Relaxed structures from a DFT study of antisite disorder in OsAl (Pm-3m); long-range order parameter 0.75, where 1 is ordered and 0 random

They can include metastable forms, forms that only their symmetry keeps from distorting, and reference structures, such as a clean host or a free molecule. Many lattices were held, and may come from another functional. Learned potentials proposed many of the starting structures, and made any amorphous part.

A periodic cell (106 Al and 106 Os atoms), relaxed in PBEsol with the lattice free:
212
Lattice="-0.0051 -12.0517 6.0236 2.996 -6.02 -12.0382 15.1189 3.0307 3.034" pbc="T T T"
Al 4.577 -7.487 -10.402
Al 9.177 -5.959 -9.116
Al 5.978 -9.206 -9.024
Al 12.074 -6.055 -9.017
Al 6.056 -5.839 -9.032
Al 3.02 -9.155 -8.915
Al 2.92 -5.909 -8.947
Os 4.462 -13.549 -7.557
Os 4.629 -7.489 -7.636
Os 4.468 -4.507 -7.582
Os 7.637 -4.455 -7.575
Al 7.557 -10.759 -7.467
Os 4.564 -10.577 -7.496
Os 13.527 -7.561 -7.472
Os 10.421 -7.523 -7.499
Al 7.558 -7.331 -7.481
Os 10.604 -4.502 -7.547
Os 13.654 -4.531 -7.52
Al 16.492 -4.606 -7.381
Os 6.072 -15.066 -6.093
Al 3.063 -8.907 -6.104
Al 3.017 -6.11 -6.131
Al 2.962 -15.046 -5.996
Al 3.025 -12.118 -6.033
Al 12.032 -9.052 -5.993
Al 5.917 -9.008 -5.959
Al 15.068 -8.992 -5.965
Al 18.043 -8.948 -5.961
Al 12.051 -6.038 -6.018
Os 6.013 -5.816 -5.964
Os 5.969 -3.235 -5.972
Al 12.125 -3.051 -6.043
Al 3.116 -2.954 -6.026
Al 9.206 -3.041 -6.029
Al 5.935 -12.072 -5.908
Al 12.135 -11.924 -5.914
Al 9.152 -9.041 -5.896
Al 14.976 -6.143 -5.888
Al 9.183 -5.931 -5.936
Al 15.022 -2.895 -5.918
Al 9.063 -12.077 -5.848
Os 4.476 -16.66 -4.571
Os 7.536 -16.531 -4.554
Os 10.633 -13.566 -4.591
Os 7.527 -10.508 -4.588
Os 7.535 -7.481 -4.629
Al 1.559 -4.508 -4.555
Os 16.599 -4.5 -4.64
Os 10.636 -1.478 -4.58
Os 4.521 -13.582 -4.545
Os 13.64 -13.549 -4.453
Os 4.396 -10.484 -4.539
Os 13.602 -10.509 -4.473
Os 16.582 -10.508 -4.466
Os 10.596 -7.511 -4.479
Os 4.528 -7.442 -4.506
Os 4.357 -4.523 -4.464
Os 7.68 -4.459 -4.504
Os 13.545 -4.508 -4.539
Os 13.515 -1.439 -4.478
Os 7.539 -13.537 -4.437
Os 10.518 -10.591 -4.406
Os 13.512 -7.551 -4.426
Os 10.579 -4.451 -4.444
Os 16.605 -1.327 -4.432
Os 16.586 -7.514 -4.342
Al 3.069 -15.069 -3.094
Al 5.945 -15.112 -3.097
Al 9.177 -15.088 -3.113
Al 5.95 -11.953 -3.08
Al 6.053 -9.054 -3.084
Al 6.116 -5.968 -3.057
Al 15.04 -5.902 -3.054
Al 15.049 -3.035 -3.075
Al 12.08 -15.105 -3.026
Al 18.085 -15.038 -2.986
Al 3.102 -12.004 -2.994
Al 12.116 -12.016 -2.993
Al 12.048 -9.051 -2.965
Al 15.034 -9.074 -2.981
Al 3.027 -8.968 -2.986
Al 9.045 -8.99 -3.001
Al 9.081 -6.056 -2.976
Al 12.059 -5.977 -2.971
Al 6.038 -2.987 -3.018
Al 12.122 -3.009 -2.985
Os 9.037 -2.764 -3.005
Os 15.176 -15.07 -2.934
Os 8.989 -12.144 -2.874
Al 15.095 -11.974 -2.946
Al 2.983 -6.085 -2.927
Al 3.056 -2.922 -2.909
Os 4.619 -7.514 -1.575
Os 7.555 -4.459 -1.568
Os 4.576 -13.558 -1.512
Os 13.573 -13.577 -1.526
Os 10.59 -13.519 -1.522
Os 16.582 -13.535 -1.464
Os 7.546 -10.574 -1.534
Os 1.483 -10.489 -1.47
Os 4.476 -10.474 -1.494
Os 10.566 -10.493 -1.481
Os 1.431 -7.532 -1.526
Os 7.496 -7.543 -1.523
Os 10.56 -7.506 -1.477
Os 13.636 -7.495 -1.52
Al 16.625 -7.488 -1.519
Os 4.517 -4.554 -1.539
Os 1.503 -4.544 -1.473
Os 10.551 -4.456 -1.477
Os 13.594 -4.497 -1.485
Os 16.603 -4.469 -1.477
Os 1.503 -1.509 -1.505
Os 10.609 -1.522 -1.462
Os 13.639 -1.486 -1.48
Os 4.575 -1.378 -1.499
Al 7.422 -13.657 -1.441
Os 13.575 -10.506 -1.442
Os 7.477 -1.428 -1.416
Os 16.604 -10.451 -1.328
Al 9.006 -6.052 -0.084
Al 12.12 -6.048 -0.059
Al 8.994 -3 -0.053
Al 14.984 -12.083 -0.022
Al 3.089 -12.002 0.038
Al 9.117 -11.992 -0.011
Al 12.088 -11.985 -0.031
Al 5.929 -11.91 0.024
Al 6.03 -9.046 0.002
Al 9.07 -9.026 0.001
Al 12.071 -8.968 0.014
Al 14.99 -8.969 0.046
Os 3.056 -8.799 0.024
Os 3.068 -6.228 0.025
Al 6.06 -5.995 0.007
Al 3.093 -3.041 -0.044
Al 5.982 -3.048 0.04
Al 12.193 -2.963 -0.024
Al 12.053 -0.058 -0.011
Al 3.068 -0.025 0.021
Al 15.134 -0.006 0.008
Al 15 -5.967 0.052
Al 15.014 -2.991 0.072
Al 9.189 -0.111 0.126
Al 5.981 -0.128 0.214
Os 7.52 -13.582 1.282
Al 16.633 -10.592 1.434
Os 1.463 -4.537 1.42
Os 1.495 -13.572 1.452
Os 4.561 -13.566 1.495
Os 7.559 -10.573 1.51
Os 10.57 -10.576 1.529
Os 1.501 -10.472 1.452
Os 7.534 -7.577 1.48
Os 1.386 -7.518 1.515
Os 10.555 -7.458 1.504
Os 4.495 -4.559 1.545
Os 7.612 -4.532 1.475
Al 10.616 -4.457 1.496
Os 10.59 -1.665 1.509
Os 7.579 -1.554 1.516
Os 10.687 1.486 1.545
Al 13.532 1.499 1.458
Os 13.54 -10.475 1.557
Os 4.508 -10.45 1.613
Os 4.624 -7.577 1.638
Os 13.541 -7.49 1.554
Os 13.477 -4.496 1.558
Os 13.633 -1.384 1.582
Os 4.415 -1.543 1.68
Os 9.047 -12.222 2.948
Al 2.958 -12.09 2.92
Al 6.093 -12.102 2.891
Os 15.197 -9.109 2.898
Al 9.09 -9.036 2.946
Al 2.924 -6.067 2.947
Al 6.159 -6.028 2.908
Al 2.919 -8.985 2.977
Al 9.057 -5.988 2.984
Al 15.032 -5.975 3.021
Al 6.132 -3.053 2.952
Al 15.026 -2.991 3.025
Al 11.967 -0.141 3.036
Al 12.086 -12.009 3.085
Al 14.959 -11.989 3.05
Al 11.993 -9.018 3.054
Al 12.098 -6.079 3.117
Al 8.976 -2.989 3.124
Al 12.14 -2.925 3.13
Os 15.178 0.233 3.107
Os 6.249 -9.08 3.313
Al 4.519 -10.596 4.432
Os 1.562 -10.56 4.517
Os 10.481 -10.605 4.523
Os 13.664 -7.572 4.495
Os 4.485 -7.487 4.501
Os 10.447 -7.503 4.529
Os 7.462 -4.621 4.55
Os 10.574 -4.515 4.493
Al 7.678 -10.707 4.6
Al 7.682 -7.452 4.635
Os 13.581 -4.502 4.584
Os 13.605 -1.407 4.566
Os 13.584 -10.488 4.657
Al 12.003 -8.96 5.948
Al 6.044 -9.007 6.033
Al 15.189 -8.996 5.989
Al 12.05 -6.018 6.02
Al 9.248 -9.06 6.145
Os 14.999 -6.062 6.135
Os 7.62 -10.57 7.373
Os 13.594 -7.578 7.546

A periodic cell (106 Al and 106 Os atoms), relaxed in PBEsol with the lattice free:
212
Lattice="-2.9845 6.0546 -12.0956 3.0266 -12.0456 -6.0264 -15.0492 -3.0106 0.04" pbc="T T T"
Os -7.551 -4.605 -16.673
Os -4.382 -4.567 -16.684
Os -13.565 -7.452 -16.576
Os -10.532 -7.487 -16.644
Os -4.467 -7.469 -16.617
Os -1.406 -4.587 -16.602
Os -7.479 -7.459 -16.55
Os -6.028 -3.057 -15.348
Al -2.856 -3.104 -15.215
Al -9.026 -3.018 -15.153
Os -12.073 -2.892 -15.221
Os -9.018 -8.984 -15.075
Al -11.992 -8.928 -15.134
Al -15.05 -5.964 -15.089
Al -12.009 -5.96 -15.112
Al -9.081 -6.005 -15.093
Al -5.939 -6.007 -15.073
Al -2.924 -6.045 -15.061
Os 0.141 -6.038 -14.985
Al -15.089 -3.072 -15.006
Al -4.449 -1.598 -13.827
Os -7.522 -4.486 -13.694
Os -7.483 -1.529 -13.677
Os -10.595 -10.49 -13.565
Os -1.417 -7.582 -13.556
Os -10.546 -7.473 -13.59
Os -7.513 -7.462 -13.589
Os -13.526 -4.502 -13.565
Os -1.449 -4.503 -13.585
Os -10.547 -4.442 -13.645
Os -4.477 -4.403 -13.632
Os -16.502 -1.494 -13.552
Os -13.491 -1.508 -13.57
Os -10.477 -1.496 -13.574
Os -1.59 -1.54 -13.61
Al -13.481 -10.615 -13.537
Os -13.516 -7.506 -13.536
Os -4.46 -7.467 -13.492
Os -4.571 1.427 -13.497
Al -7.379 1.659 -13.542
Al -6.029 -9.008 -12.152
Al -6.02 -5.91 -12.184
Al -2.917 0.001 -12.162
Al -2.905 3.1 -12.176
Os -12.118 -9.036 -12.099
Al -9.025 -8.974 -12.086
Al -9.051 -6.028 -12.128
Al -2.933 -5.942 -12.109
Al -6.057 -3.094 -12.146
Al -2.933 -3.121 -12.061
Al -9.029 -2.998 -12.137
Al -6.044 -0.124 -12.091
Os -12.055 0.016 -12.076
Al -5.985 3.177 -12.073
Al -3.021 -9.001 -12.005
Al -15.073 -5.977 -12.009
Al -0.019 -5.965 -12.003
Al -12.016 -5.907 -12.015
Al -15.096 -3.07 -12.03
Al -11.978 -3.077 -12.001
Al -15.104 -0.053 -11.985
Al -8.956 -0.03 -12.027
Al -15.163 3.092 -11.969
Al -9.035 3.094 -11.984
Al 0.031 -8.999 -11.896
Al -11.933 3.087 -11.906
Al -4.512 1.609 -10.733
Os -7.495 -10.518 -10.617
Os -10.572 -7.513 -10.625
Os -1.543 -7.517 -10.552
Os -7.428 -7.425 -10.576
Al -4.545 -7.438 -10.564
Os -7.424 -1.613 -10.575
Os -13.541 -1.541 -10.594
Os -10.506 -1.482 -10.604
Os -1.66 -1.519 -10.565
Os -13.53 1.496 -10.572
Os -10.472 1.516 -10.567
Os -7.401 1.517 -10.635
Os -1.604 1.504 -10.58
Os -10.471 -10.586 -10.526
Os -13.466 -10.479 -10.544
Os -4.557 -10.487 -10.525
Os -13.535 -7.462 -10.51
Os -13.578 -4.485 -10.515
Os -10.379 -4.512 -10.535
Os -4.564 -4.484 -10.514
Os -1.489 -4.52 -10.535
Os -16.525 1.548 -10.497
Os -4.442 4.445 -10.538
Al -7.594 -4.531 -10.415
Al -4.434 -1.614 -10.378
Al -2.988 -9.025 -9.072
Al 0.049 -8.977 -9.102
Al -9.081 -8.942 -9.126
Al 0.005 -6.009 -9.051
Al -14.988 -0.08 -9.108
Al -12.024 -0.014 -9.072
Al -9.002 0.024 -9.064
Al -2.963 3.043 -9.107
Al -11.992 -9.002 -9.007
Al -5.999 -9.021 -9.049
Al -9.092 -6.153 -8.968
Al -12.017 -5.974 -9.037
Al -2.914 -5.985 -8.962
Al -15.105 -2.972 -9.031
Al -11.996 -3.004 -9.046
Al -0.023 -2.975 -9.049
Al -9.089 -2.899 -8.969
Al -6.143 -0.008 -9.021
Al -2.853 0.027 -8.962
Al -8.955 3.054 -9.045
Al -6.09 3.131 -9.039
Al -12.078 -11.998 -8.926
Os -8.821 -11.984 -8.913
Os -6.248 -11.947 -8.897
Al -6.023 -6.027 -8.895
Al -2.907 -3.096 -8.92
Al -6.013 -3.009 -8.876
Os -10.498 -13.559 -7.569
Os -13.536 -7.505 -7.561
Os 1.485 -7.514 -7.586
Os -10.484 -4.515 -7.552
Os -7.562 -4.501 -7.586
Os -13.577 -4.427 -7.561
Os -4.493 -1.36 -7.604
Os -10.542 1.569 -7.606
Os 1.408 -10.553 -7.53
Os -10.461 -10.537 -7.516
Os -4.436 -10.55 -7.515
Os -7.513 -7.646 -7.54
Os -4.454 -7.55 -7.534
Os -1.497 -7.624 -7.49
Os -4.509 -4.497 -7.501
Os -1.439 -4.525 -7.496
Os -13.53 -1.465 -7.517
Os -7.516 -1.499 -7.509
Os -1.475 -1.493 -7.537
Os -10.54 -1.444 -7.526
Os -7.445 1.55 -7.517
Os -1.552 1.668 -7.512
Al -1.412 -10.475 -7.422
Al -7.566 -10.361 -7.383
Os -10.566 -7.527 -7.404
Al -4.502 1.472 -7.37
Al -6.011 -12.162 -6.08
Al -12.127 -9.098 -6.071
Al -8.963 -6.002 -6.089
Al -6.036 -5.998 -6.103
Al -12.127 -5.891 -6.142
Al -11.998 -3.05 -6.094
Al -9.043 -2.968 -6.055
Al -9.019 0.035 -6.079
Al -12.001 0.089 -6.117
Al 0.139 -12.173 -5.993
Al -12.062 -12.058 -6.04
Al -9.086 -12.093 -6.003
Al -3.001 -12.144 -6.042
Al 0.126 -8.967 -5.974
Al -5.935 -8.915 -5.952
Al -2.965 -6.006 -6.048
Al 0.082 -5.986 -6.045
Al -15.057 -2.986 -6.04
Os -6.037 -2.992 -5.984
Al -2.943 -2.976 -6.042
Al 0.071 -3 -6.039
Al -2.877 -0.051 -5.953
Al -14.989 -0.01 -5.96
Al -6.109 -0.047 -5.956
Al -9.07 -8.939 -5.936
Os -3.016 -9.03 -5.838
Os -7.491 -10.55 -4.669
Al -10.682 -7.46 -4.59
Os -7.533 -4.504 -4.552
Os -4.531 1.458 -4.55
Os -10.527 -10.51 -4.497
Os -13.379 -7.455 -4.464
Os -1.409 -7.494 -4.475
Os 1.534 -7.516 -4.527
Os -4.529 -7.417 -4.495
Os -10.504 -4.579 -4.511
Os -13.506 -4.47 -4.474
Os -4.503 -4.52 -4.505
Os -1.465 -4.54 -4.539
Os -10.544 -1.487 -4.531
Os -4.518 -1.509 -4.54
Os -1.393 -1.505 -4.534
Os -1.431 1.548 -4.515
Os -7.455 -7.45 -4.441
Al -13.434 -1.407 -4.396
Os -7.599 -1.387 -4.421
Al -2.975 -5.989 -3.071
Al 0.115 -5.911 -3.073
Al -8.996 -2.999 -3.092
Al -6.075 -2.972 -3.086
Al -2.891 -2.961 -3.117
Al -2.913 -0.06 -3.065
Al -8.985 -6.039 -2.959
Al -12.004 -3.059 -3.03
Al 0.026 -3.045 -3.012
Os -11.826 -5.971 -2.873
Al -15.081 -3.042 -2.912
Os -5.95 0.077 -2.913
Os -5.947 -5.819 -2.822
Os -4.523 -1.596 -1.564
Os -13.45 -4.541 -1.493
Os -7.565 -4.5 -1.464
Os -10.524 -1.719 -1.482
Os -7.553 -1.568 -1.512
Os -1.486 -1.566 -1.503
Al -10.508 -4.417 -1.325
Al -0.004 -0.027 -0.032

A periodic cell (106 Al and 106 Os atoms), relaxed in PBEsol with the lattice free:
212
Lattice="-0.0042 -5.9943 12.1596 -9.0417 8.9985 6.0865 -12.045 -8.9926 -3.0363" pbc="T T T"
Os -10.537 -7.409 -1.611
Os -13.619 -7.538 -1.488
Os -7.668 -4.523 -1.226
Al -12.021 -8.974 0.005
Al -12.154 -6.144 0.02
Al -15.017 -6.003 0.034
Al -0.051 0.029 0.034
Al -9.035 -6.12 0.113
Al -6.135 -3.067 0.068
Al -9.076 -2.906 0.109
Al -4.438 -1.476 1.3
Os -16.552 -4.497 1.412
Os -13.637 -7.584 1.513
Os -13.413 -4.496 1.521
Os -4.484 -4.45 1.511
Os -7.519 -1.459 1.526
Os -1.507 -1.52 1.531
Os -10.588 -7.401 1.551
Os -7.533 -4.448 1.634
Os -10.575 -1.517 1.559
Os -13.576 -1.41 1.575
Al -10.72 -4.518 1.707
Al -9.141 -9.098 2.935
Al -5.991 -5.954 3.033
Al -15.049 -3.006 3.025
Al -9.067 -2.953 3.04
Os -5.843 -2.797 2.972
Os -5.839 -0.145 2.997
Os -18.015 -0.024 3.042
Al -15.073 0.049 3.049
Al -9.118 0.078 2.988
Al -12.016 -8.968 3.056
Al -9.015 -5.971 3.076
Al -15.041 -5.948 3.056
Al -18.04 -3.012 3.056
Os -3.171 -2.816 3.067
Os -3.183 -0.173 3.083
Al -12.062 0.056 3.079
Al -8.972 2.941 3.084
Al -6.091 2.937 3.118
Al -12.148 -6.124 3.154
Al -12.127 -2.825 3.154
Os -10.55 -10.651 4.508
Os -13.498 -10.494 4.507
Al -7.603 -7.669 4.485
Os -10.545 -4.497 4.466
Os -13.508 -4.445 4.52
Os -19.612 -1.482 4.546
Os -10.496 4.471 4.545
Os -13.57 -7.521 4.61
Os -10.436 -7.505 4.557
Os -16.57 -4.451 4.569
Os -4.53 -4.464 4.573
Os -7.432 -4.338 4.571
Os -16.571 -1.453 4.566
Os -10.434 -1.468 4.577
Al -7.467 -1.452 4.553
Os -1.537 -1.483 4.557
Os -13.626 -1.433 4.617
Os -7.464 1.343 4.551
Os -16.579 1.525 4.622
Os -10.548 1.528 4.563
Os -4.503 1.505 4.554
Os -13.614 1.561 4.556
Os -7.521 4.502 4.596
Os -13.583 4.563 4.663
Os -4.565 -1.499 4.871
Al -14.984 -9.089 6.049
Os -6.157 -6.121 5.955
Al -12.041 -5.999 6.046
Al -14.951 -5.852 5.994
Al -0.073 -2.995 5.988
Al -11.855 5.902 6.046
Al -12.107 -11.985 6.079
Al -9.177 -9.114 6.051
Al -12.017 -9.023 6.058
Al -9.072 -5.935 6.076
Al -9.159 -3.104 6.081
Al -18.096 -3 6.087
Al -15.035 -3.027 6.103
Al -12.026 -2.979 6.062
Al -18.142 0.018 6.122
Al -12.042 0.039 6.078
Al -15.056 0.065 6.128
Al -9.134 0.147 6.099
Al -12.002 2.984 6.085
Al -9.014 2.986 6.086
Al -6.028 3.013 6.115
Al -9.034 5.972 6.077
Al -5.955 -3.125 6.237
Al -2.999 -3.042 6.171
Al -3.007 0.052 6.185
Al -5.93 0.17 6.214
Al -15.056 2.956 6.193
Os -7.523 -7.559 7.542
Os -13.618 -7.472 7.549
Al -16.454 -7.413 7.496
Os -16.569 -1.471 7.518
Os -10.505 -10.643 7.629
Os -13.543 -10.522 7.602
Os -10.5 -7.564 7.576
Os -16.575 -4.602 7.592
Os -13.523 -4.502 7.619
Os -10.578 -4.547 7.596
Os -1.466 -4.534 7.602
Os -19.643 -1.519 7.565
Os -13.524 -1.504 7.57
Os -10.47 -1.463 7.578
Os -7.541 1.454 7.635
Os -13.521 1.56 7.634
Os -10.547 1.558 7.63
Os -7.561 4.535 7.584
Os -4.537 -7.592 7.75
Os -4.541 -4.597 7.699
Os -7.569 -4.448 7.673
Al -7.624 -1.489 7.723
Os -4.57 -1.481 7.657
Os -16.593 1.52 7.729
Os -4.484 1.556 7.74
Os -10.557 4.526 7.673
Al -12.097 -8.923 9.001
Al -9.136 -6.072 9.048
Al -2.894 -6.089 9.011
Al -6.121 -6.03 9.038
Al -15.104 -3.037 9.041
Al -17.97 -2.925 9.005
Al -2.929 -2.92 8.987
Al -15.006 -0.016 8.966
Al -12.204 -12.049 9.097
Al -8.836 -11.916 9.121
Os -8.896 -9.103 9.11
Al -14.955 -8.995 9.132
Al -18.033 -6.078 9.102
Al -12.04 -6.036 9.119
Al -12.019 -2.999 9.077
Al -9.21 -3.044 9.067
Al -5.975 -3.001 9.098
Al -12.016 0.008 9.056
Al -9.043 3.04 9.144
Al -6.125 3.083 9.059
Os -6.291 -9.206 9.162
Al -15.017 -5.957 9.178
Al -6.032 0.029 9.154
Al -9.099 0.124 9.175
Al -12.044 3.009 9.151
Al -9.038 5.956 9.157
Al -10.57 -10.495 10.527
Al -4.605 -7.714 10.508
Al -19.536 -4.452 10.496
Os -13.587 -1.472 10.492
Os -16.564 -7.646 10.609
Os -10.506 -7.596 10.605
Os -13.553 -7.476 10.627
Os -16.644 -4.541 10.607
Os -13.506 -4.454 10.626
Al -7.752 -4.492 10.6
Os -1.66 -4.472 10.617
Os -7.539 -1.611 10.555
Os -10.482 -1.489 10.6
Os -16.506 -1.385 10.566
Os -7.522 1.512 10.631
Os -10.646 4.546 10.626
Os -13.421 -10.493 10.659
Os -7.543 -7.446 10.687
Os -10.528 -4.485 10.682
Al -4.286 -4.381 10.677
Os -4.506 -1.545 10.655
Os -13.553 1.523 10.688
Os -10.619 1.472 10.681
Os -7.545 4.475 10.749
Al -15.03 -3.035 12.035
Al -17.971 -2.927 12.025
Al -18.012 -6.081 12.124
Al -2.817 -6.054 12.11
Al -15.046 -5.968 12.134
Al -6.139 -5.953 12.113
Os -12.103 -2.787 12.13
Al -6.128 0.001 12.082
Al -9.114 2.937 12.096
Al -14.923 -8.942 12.241
Al -12.122 -8.82 12.2
Al -12.079 -5.979 12.178
Al -9.182 -6.001 12.247
Al -9.065 -2.952 12.246
Al -6.075 -2.952 12.231
Os -12.064 -0.196 12.158
Al -14.933 -0.02 12.162
Al -8.989 -0.009 12.152
Al -12.052 2.981 12.222
Os -3.167 -2.748 12.387
Os -4.482 -4.688 13.48
Os -16.509 -1.505 13.451
Os -16.594 -4.466 13.639
Os -16.547 -7.5 13.666
Os -7.487 -4.538 13.678
Os -13.598 -4.379 13.7
Os -10.607 -4.417 13.663
Os -10.501 -1.51 13.722
Os -7.468 -1.497 13.712
Os -10.509 1.446 13.66
Os -7.548 1.533 13.685
Al -19.464 -4.417 13.755
Os -13.567 -1.48 13.823
Al -4.652 -1.32 13.835
Al -11.911 -0.05 15.204
Al -8.996 -0.013 15.21
Os -8.875 3.181 15.217
Al -12.052 -3.001 15.262
Os -15.211 -2.811 15.29
Al -6.142 0.089 15.313
Os -10.467 1.52 16.678
Os -7.543 1.586 16.781
